Relaxed point defects in Cu2CdSiSe4 (Pmn21)

Each is one defect in a periodic cell, named by the atoms that it adds and removes. Nearby atoms may have rearranged, and its site needn't be the most stable one. Unless it was free, the lattice is the bulk crystal's, which may come from another functional.

One interstitial S atom (Cd6Cu12SSe24Si6), loosely relaxed in r2SCAN:
49
Lattice="0 6.8092 -6.5691 8.0161 0 -6.5691 -8.0161 -6.8092 -6.5691" pbc="T T T"
Cu -2.007 -1.116 -16.506
Se 0.012 -2.332 -15.976
Se -1.739 1.044 -15.458
Se 2.003 1.005 -15.243
Cd 0.093 -2.077 -13.386
Si -4.049 -2.199 -13.119
Cu -1.975 1.2 -13.105
Si 4.015 4.642 -13.081
Cu 2.12 1.126 -12.866
Se 4.062 2.441 -12.422
Se -5.824 -1.087 -12.255
Se -2.263 -1.035 -12.26
Se 5.79 5.879 -12.32
Se -1.097 -4.054 -12.235
Se 2.256 -1.177 -12.184
Se 0.043 1.981 -12.066
S 0.513 -5.415 -11.592
Cd -3.866 -4.502 -9.948
Cu -1.967 -1.204 -9.886
Cu 2.021 -1.242 -9.796
Cu -5.908 -1.138 -9.824
Si 0.017 2.188 -9.789
Cd -3.963 2.339 -9.78
Cd 4.03 2.39 -9.774
Cu 2.007 5.678 -9.8
Si 0.21 -4.75 -9.602
Se 0.047 -2.468 -9.241
Se 0.033 4.409 -9.177
Se 6.196 1.004 -9.123
Se -6.172 -5.664 -8.972
Se -1.787 1.029 -8.951
Se 1.831 1.041 -9.01
Se -3.957 -2.093 -8.826
Se 4.041 -2.016 -8.801
Se 4.032 4.838 -8.83
Cu 5.601 1.25 -6.87
Cu -5.877 -5.627 -6.602
Cd 0.021 -2.415 -6.593
Cu 1.776 1.013 -6.639
Cu -2.061 1.148 -6.574
Si -3.954 -2.249 -6.541
Cd -0.043 4.508 -6.508
Se 3.648 2.402 -5.998
Se -3.955 -4.441 -5.875
Se -2.149 -1.112 -5.718
Se 2.161 -1.129 -5.639
Se -0.07 2.034 -5.566
Cu -1.954 -1.299 -3.344
Si 0.001 2.212 -3.283

One interstitial S atom (Cd6Cu12SSe24Si6, charge +2), relaxed in r2SCAN:
49
Lattice="0 6.8092 -6.5691 8.0161 0 -6.5691 -8.0161 -6.8092 -6.5691" pbc="T T T"
Cu -2.009 -1.192 -16.41
Se -0.001 -2.385 -15.8
Se -1.762 1.059 -15.571
Se 1.878 1.137 -15.577
Cd -0.268 -2.454 -13.19
Cu -1.855 0.967 -13.21
Cu 2.009 1.553 -13.233
Si -4.076 -2.263 -13.055
Si 4.066 4.626 -13.051
Se -3.827 2.042 -12.553
Se 4.07 2.389 -12.486
Se -5.88 -1.187 -12.16
Se -2.295 -1.155 -12.159
Se 1.381 -0.454 -12.173
Se 5.891 5.723 -12.236
Se 0.047 -4.85 -12.139
Se -0.079 2.086 -12.094
S 2.541 -2.38 -11.775
Si 0.04 -4.601 -9.854
Cu 2.087 -1.013 -9.913
Cd -3.929 2.384 -9.876
Cd -3.975 -4.451 -9.827
Cu -1.985 -1.227 -9.779
Si -0.012 2.189 -9.783
Cd 4.081 2.39 -9.825
Cu 1.987 5.66 -9.768
Cu -5.977 -1.189 -9.72
Se 0.045 -2.38 -9.245
Se 0.02 4.4 -9.165
Se -6.167 -5.711 -8.93
Se -1.806 1.044 -8.946
Se 6.22 1.061 -8.938
Se 1.858 1.16 -8.905
Se 4.046 -1.963 -8.777
Se 3.991 4.803 -8.774
Se -3.99 -2.049 -8.684
Cd 0.135 -2.298 -6.626
Cu -2.006 1.089 -6.554
Cu -5.969 -5.767 -6.531
Si -3.743 -2.525 -6.47
Cu 2.029 1.123 -6.51
Cu 6.041 1.15 -6.541
Cd -0.003 4.343 -6.51
Se 4.015 2.316 -5.91
Se -2.104 -1.161 -5.657
Se 2.252 -1.103 -5.602
Se 0 1.904 -5.507
Cu -1.929 -1.189 -3.269
Si 0.02 2.175 -3.227

One interstitial S atom (Cd6Cu12SSe24Si6, charge -1, atomic moments summing to 0.8 μB), relaxed in r2SCAN:
49
Lattice="0 6.8092 -6.5691 8.0161 0 -6.5691 -8.0161 -6.8092 -6.5691" pbc="T T T"
Cu -1.916 -1.393 -16.55
Se 0.085 -2.445 -15.746
Se -1.8 0.848 -15.6
Se 1.91 0.805 -15.579
Si -3.989 -2.25 -13.207
Cu -1.945 1.029 -13.195
Cu 1.873 1.034 -13.163
Si 3.946 4.6 -13.198
Cd -0.1 -2.445 -13.021
Se 3.828 2.373 -12.56
Se 5.849 5.594 -12.368
Se -5.861 -1.251 -12.327
Se -0.034 2.175 -12.261
Se -2.276 -1.153 -12.242
Se 2.148 -1.19 -12.216
Se 0.059 -4.975 -12.144
S -0.365 -0.11 -10.081
Cd 4.28 2.439 -9.961
Cd -4.244 2.457 -9.962
Cd -3.78 -4.398 -9.916
Cu -5.861 -1.436 -9.922
Si -0.033 2.052 -9.929
Cu 2.055 5.723 -9.937
Si 0.085 -4.941 -9.835
Cu 1.712 -0.895 -9.666
Se 0.131 4.471 -9.42
Se 0.043 -2.789 -9.28
Se -6.032 -5.666 -9.029
Se 6.308 1.043 -8.983
Se 2.041 1.427 -8.957
Se 3.836 -1.855 -8.909
Se 4.022 4.819 -8.906
Se -3.791 -1.966 -8.806
Cu -2.142 -0.254 -8.751
Se -2.005 2.138 -8.583
Cd 0 4.313 -6.809
Cd 0.014 -2.254 -6.71
Cu -5.965 -5.79 -6.616
Cu 6.033 1.069 -6.59
Cu 2.015 1.253 -6.593
Si -4.05 -2.258 -6.543
Cu -2.178 1.02 -6.492
Se -4.001 -4.504 -6.017
Se 4.065 2.334 -5.985
Se 2.191 -1.028 -5.756
Se -2.223 -1.159 -5.645
Se -0.034 1.939 -5.534
Si 0.113 2.167 -3.266
Cu -1.968 -1.246 -3.228

One interstitial S atom (Cd6Cu12SSe24Si6, charge +1, atomic moments summing to 0.8 μB), loosely relaxed in r2SCAN:
49
Lattice="0 6.8092 -6.5691 8.0161 0 -6.5691 -8.0161 -6.8092 -6.5691" pbc="T T T"
Cu -1.986 -1.208 -16.418
Se 0.008 -2.401 -15.777
Se -1.756 1.05 -15.573
Se 1.888 1.136 -15.582
Cd -0.25 -2.455 -13.168
Cu -1.816 0.97 -13.211
Cu 2.004 1.572 -13.242
Si -4.075 -2.255 -13.047
Si 4.066 4.623 -13.047
Se -3.801 2.033 -12.562
Se 4.069 2.39 -12.481
Se -5.883 -1.177 -12.164
Se -2.289 -1.155 -12.158
Se 1.383 -0.438 -12.157
Se 5.877 5.741 -12.236
Se 0.033 -4.871 -12.141
Se -0.064 2.101 -12.084
S 2.517 -2.402 -11.816
Si 0.044 -4.616 -9.862
Cu 2.064 -1.049 -9.897
Cd -3.913 2.37 -9.899
Cd -3.966 -4.447 -9.811
Cu -1.985 -1.231 -9.78
Si 0.013 2.203 -9.772
Cd 4.091 2.408 -9.821
Cu 2.006 5.643 -9.78
Cu -5.988 -1.188 -9.734
Se 0.038 -2.393 -9.235
Se 0.017 4.415 -9.167
Se -6.167 -5.72 -8.938
Se -1.785 1.046 -8.943
Se 6.213 1.053 -8.948
Se 1.875 1.151 -8.911
Se 4.029 -1.999 -8.766
Se 4.008 4.815 -8.759
Se -3.995 -2.036 -8.69
Cd 0.112 -2.285 -6.611
Cu -2.001 1.095 -6.556
Cu 6.009 1.176 -6.561
Cu -5.958 -5.746 -6.538
Si -3.761 -2.534 -6.477
Cu 2.022 1.136 -6.515
Cd -0.018 4.354 -6.512
Se 3.997 2.329 -5.897
Se -2.132 -1.157 -5.655
Se 2.248 -1.099 -5.608
Se 0.002 1.916 -5.499
Cu -1.966 -1.208 -3.268
Si 0.023 2.17 -3.218

One interstitial Fe atom (Cd6Cu12FeSe24Si6, charge +2, atomic moments summing to 3.8 μB), loosely relaxed in r2SCAN:
49
Lattice="0 6.8092 -6.5691 8.0161 0 -6.5691 -8.0161 -6.8092 -6.5691" pbc="T T T"
Cu -2.014 -1.178 -16.428
Se 0.01 -2.35 -15.856
Se 1.865 1.205 -15.645
Se -1.888 1.06 -15.506
Cd -0.175 -2.356 -13.273
Cu 1.943 1.737 -13.327
Si -4.05 -2.217 -13.102
Cu -2.049 1.102 -13.138
Si 4.032 4.625 -13.041
Se 4.034 2.385 -12.491
Se 2.137 -1.273 -12.228
Se -5.858 -1.09 -12.244
Se -2.232 -1.107 -12.23
Se 5.862 5.742 -12.248
Se -0.091 -4.819 -12.1
Se -0.041 1.911 -12.097
Fe 1.904 -3.594 -11.121
Cd -4.036 -4.432 -9.861
Cu -2.027 -1.169 -9.864
Si -0.083 -4.611 -9.767
Cu 1.986 -1.321 -9.811
Cu -5.998 -1.135 -9.846
Si 0.079 2.172 -9.804
Cd 4.057 2.35 -9.817
Cu 2.026 5.673 -9.804
Cd -3.658 2.468 -9.701
Se -0.07 -2.38 -9.175
Se 0.054 4.396 -9.216
Se 1.882 1.023 -9.002
Se 6.236 1.056 -9.007
Se -6.182 -5.697 -8.918
Se -1.702 1.014 -8.891
Se -4.018 -1.986 -8.817
Se 4.053 -1.918 -8.762
Se 4.008 4.787 -8.809
Cu 5.874 1.144 -6.658
Si -3.963 -2.204 -6.557
Cu 2.016 1.118 -6.604
Cd -0.005 4.403 -6.559
Cu -6.035 -5.594 -6.496
Cd 0.064 -2.421 -6.475
Cu -1.992 1.159 -6.502
Se -4.015 -4.441 -5.861
Se 3.963 2.371 -5.931
Se -2.159 -1.112 -5.689
Se 2.203 -1.093 -5.633
Se 0.043 1.973 -5.529
Cu -1.926 -1.226 -3.309
Si 0.032 2.208 -3.254

One interstitial Fe atom (Cd6Cu12FeSe24Si6, charge +4, atomic moments summing to 3.7 μB), relaxed in r2SCAN:
49
Lattice="0 6.8092 -6.5691 8.0161 0 -6.5691 -8.0161 -6.8092 -6.5691" pbc="T T T"
Cu -1.971 -1.19 -16.409
Se 0.019 -2.389 -15.804
Se -1.832 1.042 -15.469
Se 1.84 1.122 -15.409
Cd 0.01 -2.381 -13.169
Si -3.902 -2.246 -13.118
Cu -1.976 1.11 -13.076
Si 4.026 4.602 -13.079
Cu 2.11 1.141 -12.946
Se 4.082 2.366 -12.483
Se -5.833 -1.168 -12.287
Se -2.132 -1.129 -12.214
Se 2.154 -1.141 -12.207
Se 5.828 5.752 -12.228
Se 0.034 1.964 -12.1
Se 0.07 -4.853 -12.021
Fe -5.785 1.087 -11.2
Cd -3.885 -4.4 -9.892
Cu 2.021 5.523 -9.893
Cu -1.985 -1.245 -9.814
Cu -6.035 -1.136 -9.835
Cu 1.995 -1.15 -9.806
Si 0.071 2.175 -9.811
Cd 4.099 2.36 -9.821
Si -0.06 -4.573 -9.706
Cd -3.709 2.47 -9.677
Se 0.023 -2.37 -9.163
Se 0.015 4.413 -9.235
Se 1.898 1.103 -8.959
Se 6.277 1.067 -8.973
Se -1.71 0.994 -8.931
Se -4.027 -2.003 -8.797
Se 4.022 -1.932 -8.803
Se 4.029 4.82 -8.822
Cu -5.874 -5.819 -6.997
Cu -1.969 1.136 -6.552
Cu 2.082 1.15 -6.561
Cu 6.076 1.149 -6.595
Cd -0.142 4.4 -6.602
Cd 0 -2.388 -6.501
Si -4.038 -2.196 -6.507
Se 4.076 2.352 -5.958
Se -4.013 -4.526 -5.915
Se -2.201 -1.12 -5.677
Se 2.194 -1.116 -5.704
Se 0.051 1.983 -5.605
Cu -1.963 -1.176 -3.286
Si 0.026 2.205 -3.325
Se 1.903 1.059 -2.691

One interstitial Fe atom (Cd6Cu12FeSe24Si6, atomic moments summing to 2 μB), relaxed in r2SCAN:
49
Lattice="0 6.8092 -6.5691 8.0161 0 -6.5691 -8.0161 -6.8092 -6.5691" pbc="T T T"
Cu -1.976 -1.167 -16.473
Se 0.023 -2.398 -15.882
Se 1.898 0.952 -15.461
Se -1.744 1.058 -15.527
Cd -0.255 -2.513 -13.314
Si -4.013 -2.225 -13.094
Cu 2.024 1.069 -13.066
Cu -1.971 1.157 -13.145
Si 4.014 4.585 -13.096
Se 4.011 2.347 -12.507
Se 5.837 5.735 -12.289
Se 0.143 -5.06 -12.191
Se -5.84 -1.166 -12.243
Se 2.145 -1.231 -12.188
Se -2.229 -1.076 -12.238
Se 0.038 1.928 -12.054
Fe 0.749 -2.965 -10.922
Si 0.125 -4.771 -9.872
Cd -3.88 -4.442 -9.868
Cu -1.999 -1.073 -9.85
Cd 4.105 2.455 -9.873
Cu -5.925 -1.262 -9.835
Cu 2.04 -1 -9.759
Si 0.023 2.24 -9.783
Cd -4.056 2.382 -9.82
Cu 2.032 5.621 -9.842
Se 0.018 4.473 -9.224
Se -6.114 -5.711 -9.051
Se 0.007 -1.972 -8.995
Se 6.23 1.079 -9.009
Se -1.834 1.183 -8.949
Se 1.909 1.252 -8.941
Se -3.942 -2.04 -8.775
Se 4.02 -1.988 -8.803
Se 4.043 4.857 -8.8
Cu -5.864 -5.755 -6.679
Cu -2.007 1.165 -6.566
Cu 6.05 1.222 -6.632
Cd -0.026 4.401 -6.57
Si -3.987 -2.265 -6.491
Cu 2.065 1.138 -6.547
Cd 0.013 -2.442 -6.435
Se -3.968 -4.493 -5.914
Se 4.053 2.35 -5.946
Se -2.192 -1.095 -5.675
Se 2.213 -1.117 -5.659
Se 0.038 1.949 -5.567
Cu -1.995 -1.186 -3.295
Si 0.049 2.169 -3.291

One interstitial Fe atom (Cd6Cu12FeSe24Si6, charge -2, atomic moments summing to 2 μB), loosely relaxed in r2SCAN:
49
Lattice="0 6.8092 -6.5691 8.0161 0 -6.5691 -8.0161 -6.8092 -6.5691" pbc="T T T"
Cu -2.074 -1.061 -16.31
Se -0.058 -2.368 -15.78
Se -1.709 1.11 -15.522
Se 1.8 1.146 -15.49
Cu -1.996 0.743 -13.262
Cd 0.166 -2.809 -13.162
Cu 1.832 1.55 -13.168
Si 3.983 4.603 -13.052
Si -4.037 -2.301 -13.014
Se 3.941 2.378 -12.443
Se 2.082 -0.849 -12.302
Se -2.085 -1.378 -12.236
Se -5.823 -1.103 -12.212
Se 5.767 5.71 -12.172
Se -0.195 1.975 -12.024
Se -0.228 -5.172 -11.94
Fe 2.583 -3.203 -11.922
Si 1.068 -3.935 -10.379
Cu 2.012 -1.373 -9.944
Cu -2.045 -1.101 -9.867
Cd -3.989 2.276 -9.9
Cu -6.052 -1.116 -9.803
Si -0.003 2.215 -9.752
Cd 3.962 2.352 -9.785
Cu 2.007 5.638 -9.777
Cd -3.858 -4.526 -9.598
Se -0.09 -2.308 -9.147
Se 0.004 4.444 -9.141
Se -6.243 -5.704 -8.963
Se 1.799 1.052 -8.957
Se 6.153 1.08 -8.959
Se -1.824 1.118 -8.894
Se 4.023 -2.017 -8.753
Se -4.027 -1.946 -8.817
Se 3.973 4.745 -8.733
Cd 0.01 -2.459 -6.562
Cu 1.929 1.112 -6.567
Cu 5.757 1.158 -6.599
Cu -6.193 -5.478 -6.497
Si -4.019 -1.969 -6.527
Cu -2.062 1.222 -6.51
Cd -0.019 4.5 -6.464
Se -3.963 -4.805 -6.038
Se 3.854 2.316 -5.784
Se -2.11 -1.038 -5.66
Se 2.143 -1.134 -5.619
Se -0.038 2.027 -5.513
Cu -1.986 -1.182 -3.261
Si -0.025 2.224 -3.226

One interstitial Fe atom (Cd6Cu12FeSe24Si6, charge -4, atomic moments summing to 2 μB), loosely relaxed in r2SCAN:
49
Lattice="0 6.8092 -6.5691 8.0161 0 -6.5691 -8.0161 -6.8092 -6.5691" pbc="T T T"
Cu -2.163 -1.055 -16.261
Se -0.106 -2.321 -15.836
Se -1.636 1.09 -15.501
Se 1.863 1.16 -15.459
Cd 0.486 -2.702 -13.196
Cu -1.875 0.577 -13.242
Cu 1.723 1.544 -13.149
Si -4.001 -2.373 -13.006
Se -3.932 1.787 -12.95
Si 3.982 4.741 -13.036
Se 3.886 2.511 -12.504
Se -2.005 -1.536 -12.255
Se -5.788 -1.22 -12.17
Se 5.771 5.796 -12.125
Se -0.276 2.022 -11.973
Se -0.116 -5.484 -11.884
Se 2.551 -0.359 -11.903
Si 1.07 -4.06 -10.469
Cu 2.139 -1.947 -10.197
Cd -3.996 2.56 -10.024
Cu -2.023 -1.057 -9.89
Cd 3.831 2.252 -9.87
Cu 1.977 5.627 -9.771
Cu -6.047 -1.103 -9.734
Si -0.088 2.29 -9.702
Cd -3.822 -4.459 -9.332
Se -0.063 -2.331 -9.242
Se -0.065 4.522 -9.105
Se -6.304 -5.688 -9.04
Se 6.097 1.149 -8.952
Se -1.963 1.206 -8.939
Se -4.006 -1.855 -8.769
Se 1.654 1.153 -8.831
Se 4.022 -1.731 -8.68
Se 3.928 4.673 -8.735
Cd -0.001 -2.468 -6.656
Cu -6.174 -5.749 -6.569
Cu 5.867 1.291 -6.567
Cu -2.17 1.189 -6.528
Cu 1.902 1.213 -6.456
Si -4.228 -1.943 -6.426
Cd -0.061 4.535 -6.423
Se -2.104 -1.096 -5.73
Se 3.895 2.28 -5.685
Se 2.081 -1.097 -5.602
Fe -5.404 -3.571 -5.522
Se -0.147 2.044 -5.527
Cu -1.989 -1.117 -3.344
Si -0.092 2.276 -3.241

One interstitial Fe atom (Cd6Cu12FeSe24Si6, charge -3, atomic moments summing to 1.2 μB), loosely relaxed in r2SCAN:
49
Lattice="0 6.8092 -6.5691 8.0161 0 -6.5691 -8.0161 -6.8092 -6.5691" pbc="T T T"
Cu -2.074 -1.098 -16.288
Se -0.047 -2.383 -15.763
Se -1.707 1.08 -15.525
Se 1.763 1.1 -15.508
Cu -1.955 0.749 -13.248
Cu 1.84 1.49 -13.192
Cd 0.283 -2.779 -13.128
Si -4.021 -2.3 -13.003
Si 3.985 4.609 -13.045
Se 3.924 2.378 -12.451
Se -2.053 -1.398 -12.254
Se -5.791 -1.073 -12.22
Se 2.128 -0.797 -12.224
Se 5.771 5.692 -12.148
Se -0.249 -5.191 -11.993
Se -0.177 1.988 -12.023
Fe 2.612 -3.098 -11.842
Si 1.106 -3.962 -10.455
Cd -4.041 2.27 -9.954
Cu 1.991 -1.287 -9.877
Cu -1.988 -1.119 -9.885
Cu -6.038 -1.139 -9.812
Si -0.033 2.223 -9.753
Cd 3.942 2.336 -9.8
Cu 1.987 5.623 -9.762
Cd -3.85 -4.531 -9.564
Se -0.064 -2.347 -9.14
Se -0.03 4.449 -9.128
Se -6.258 -5.709 -8.974
Se 6.127 1.065 -8.955
Se -3.994 -1.949 -8.858
Se -1.859 1.123 -8.921
Se 1.768 1.077 -8.92
Se 4.005 -2.015 -8.734
Se 3.963 4.727 -8.731
Cd -0.004 -2.444 -6.566
Si -4.027 -2.06 -6.562
Cu 5.719 1.111 -6.584
Cu -6.178 -5.351 -6.534
Cu 1.907 1.125 -6.531
Cu -2.085 1.207 -6.535
Cd 0.013 4.519 -6.442
Se -3.929 -4.748 -6.086
Se 3.843 2.315 -5.768
Se -2.12 -1.05 -5.697
Se 2.14 -1.134 -5.601
Se -0.074 2.034 -5.509
Cu -2.023 -1.189 -3.297
Si -0.049 2.216 -3.218

One interstitial Fe atom (Cd6Cu12FeSe24Si6, charge -1, atomic moments summing to 1.2 μB), loosely relaxed in r2SCAN:
49
Lattice="0 6.8092 -6.5691 8.0161 0 -6.5691 -8.0161 -6.8092 -6.5691" pbc="T T T"
Cd 3.038 2.849 -16.653
Cu -1.929 -1.197 -16.44
Se 0.067 -2.427 -15.892
Se -1.776 1.028 -15.512
Se 1.837 0.813 -15.362
Cd -0.137 -2.534 -13.318
Si -3.96 -2.246 -13.08
Cu -1.895 1.079 -13.124
Si 4.049 4.579 -13.084
Cu 2.038 1.021 -12.995
Se 4.027 2.338 -12.504
Se -5.789 -1.165 -12.252
Se 5.877 5.706 -12.252
Se 0.139 -5.096 -12.176
Se 2.178 -1.265 -12.162
Se -2.161 -1.134 -12.208
Se 0.068 1.956 -12.039
Fe 0.648 -3.019 -10.863
Cd -3.875 -4.45 -9.852
Cu -5.866 -1.317 -9.853
Cd 4.052 2.411 -9.874
Cu 2.109 5.622 -9.851
Si 0.14 -4.839 -9.844
Cu -2.039 -0.825 -9.783
Si -0.026 2.229 -9.757
Cu 2.08 -1.099 -9.718
Se 0.106 4.477 -9.215
Se -6.113 -5.719 -9.043
Se -0.056 -1.88 -9.026
Se 6.226 1.072 -9.022
Se -2.005 1.428 -9.034
Se 1.873 1.206 -8.945
Se -3.88 -2.044 -8.782
Se 4.148 -1.917 -8.754
Se 4.091 4.814 -8.788
Cu -5.829 -5.722 -6.66
Cu -1.99 1.174 -6.67
Cu 2.076 1.127 -6.559
Cu 6.066 1.177 -6.636
Cd 0.014 4.397 -6.573
Cd 0.012 -2.438 -6.493
Si -3.961 -2.297 -6.502
Se -3.885 -4.517 -5.929
Se 4.069 2.324 -5.939
Se -2.185 -1.08 -5.695
Se 2.236 -1.13 -5.661
Se 0.039 1.933 -5.582
Cu -1.876 -1.192 -3.322
Si 0.048 2.145 -3.303

One interstitial Fe atom (Cd6Cu12FeSe24Si6, charge +1, atomic moments summing to 2.9 μB), loosely relaxed in r2SCAN:
49
Lattice="0 6.8092 -6.5691 8.0161 0 -6.5691 -8.0161 -6.8092 -6.5691" pbc="T T T"
Cu -1.976 -1.129 -16.389
Se 0.025 -2.367 -15.823
Se 1.837 1.058 -15.556
Se -1.831 1.102 -15.489
Cd -0.112 -2.41 -13.214
Cu 1.962 1.224 -13.151
Si -4.026 -2.206 -13.101
Cu -2.06 1.165 -13.109
Si 4.018 4.612 -13.051
Se 3.982 2.365 -12.501
Se -5.831 -1.075 -12.251
Se -2.197 -1.089 -12.254
Se 2.189 -1.148 -12.272
Se 5.847 5.718 -12.219
Se -0.142 -4.892 -12.112
Se -0.037 1.985 -12.092
Fe 1.824 -3.527 -11.173
Cd -3.99 -4.463 -9.856
Cu -5.967 -1.21 -9.863
Cu -1.96 -1.146 -9.881
Si 0.019 -4.603 -9.805
Cu 2.055 -1.243 -9.842
Si 0.032 2.21 -9.807
Cd 4.035 2.363 -9.838
Cu 2.044 5.666 -9.806
Cd -3.896 2.408 -9.661
Se 0.014 -2.365 -9.202
Se 0.054 4.428 -9.203
Se 1.842 1.065 -9
Se 6.215 1.066 -9.009
Se -6.18 -5.696 -8.942
Se -1.766 1.064 -8.928
Se -3.952 -2.005 -8.838
Se 4.081 -1.925 -8.759
Se 4.036 4.796 -8.81
Cu 5.819 1.102 -6.661
Si -3.941 -2.178 -6.57
Cu 1.989 1.131 -6.605
Cu -6.077 -5.589 -6.53
Cd 0.067 -2.376 -6.519
Cu -2.017 1.204 -6.535
Cd 0.006 4.432 -6.548
Se -4.077 -4.391 -5.863
Se 3.944 2.38 -5.931
Se -2.139 -1.076 -5.703
Se 2.208 -1.083 -5.635
Se 0.02 1.993 -5.533
Cu -1.91 -1.195 -3.319
Si 0.024 2.206 -3.254
